Relaxed structures from a DFT study of the gas-phase reaction Ti(N(CH3)2)4 + Si(NH2)4 → Ti(NHSi(NH2)3)(N(CH3)2)3 + HN(CH3)2; second reactant: a molecular model of an amino group, surface modeled: silicon nitride

They can include metastable forms and fragments. Learned potentials proposed many of the starting structures.

A free molecule (6 C, 25 H, 7 N, 1 Si and 1 Ti atoms, singlet), relaxed in ωB97X-D3(BJ):
40
pbc="F F F"
Ti -0.161 0.048 0.11
C -1.113 1.426 -2.305
H -0.162 1.94 -2.091
H -1.907 2.199 -2.325
H -1.055 1 -3.33
N -1.374 0.412 -1.31
C -2.631 -0.272 -1.501
H -3.492 0.425 -1.441
H -2.683 -0.775 -2.488
H -2.771 -1.043 -0.729
C -1.424 -2.188 1.562
H -1.242 -2.392 2.637
H -2.231 -1.443 1.5
H -1.79 -3.131 1.107
N -0.232 -1.698 0.903
C 0.885 -2.601 1.064
H 1.818 -2.153 0.687
H 1.056 -2.848 2.132
H 0.729 -3.563 0.533
C -0.552 0.913 2.846
H -1.372 0.7 3.561
H -0.057 1.846 3.186
H 0.181 0.096 2.921
N -1.047 1.027 1.489
C -2.042 2.066 1.359
H -2.91 1.88 2.026
H -2.409 2.114 0.325
H -1.639 3.064 1.629
N 1.531 1.035 0.143
H 1.744 1.833 0.719
Si 2.534 0.343 -1.023
N 3.07 1.218 -2.405
H 3.829 1.875 -2.292
H 2.398 1.568 -3.071
N 1.347 -0.842 -1.574
H 0.899 -0.695 -2.468
H 1.596 -1.817 -1.493
N 3.947 -0.332 -0.343
H 4.014 -0.546 0.637
H 4.715 -0.687 -0.888

The products' complex (8 C, 32 H, 8 N, 1 Si and 1 Ti atoms, singlet), relaxed in ωB97X-D3(BJ):
50
pbc="F F F"
Ti -0.193 0.335 -0.361
C 2.026 -1.962 -0.339
H 2.252 -1.769 -1.396
H 2.508 -1.183 0.265
H 2.443 -2.95 -0.068
N 0.573 -1.911 -0.146
C -0.088 -2.86 -1.046
H -1.166 -2.884 -0.851
H 0.061 -2.528 -2.084
H 0.323 -3.882 -0.944
C 0.088 0.103 -3.31
H 0.656 -0.649 -3.894
H 0.016 1.015 -3.937
H -0.931 -0.288 -3.165
N 0.708 0.372 -2.034
C 2.05 0.899 -2.143
H 2.736 0.191 -2.651
H 2.462 1.105 -1.142
H 2.078 1.847 -2.718
C -1.502 2.684 0.701
H -1.745 1.868 1.399
H -2.457 3.134 0.361
H -0.961 3.466 1.276
N -0.718 2.189 -0.412
C -0.502 3.209 -1.407
H -1.462 3.596 -1.811
H 0.08 2.812 -2.248
H 0.044 4.084 -0.996
C -3.026 0.255 -1.138
H -2.6 0.961 -1.864
H -3.628 -0.49 -1.697
H -3.724 0.823 -0.49
N -1.978 -0.391 -0.371
C -2.532 -1.298 0.606
H -3.169 -0.772 1.348
H -1.738 -1.819 1.16
H -3.169 -2.075 0.135
N 0.274 -1.666 2.902
H -0.724 -1.506 2.956
H 0.543 -2.298 3.644
Si 1.258 -0.226 2.774
N 0.796 0.553 1.332
H 0.992 1.547 1.403
H 0.382 -2.154 0.827
N 1.174 0.971 4.012
H 0.433 1.653 4.01
H 1.486 0.76 4.947
N 2.839 -0.888 2.998
H 3.113 -1.73 2.517
H 3.619 -0.254 3.089
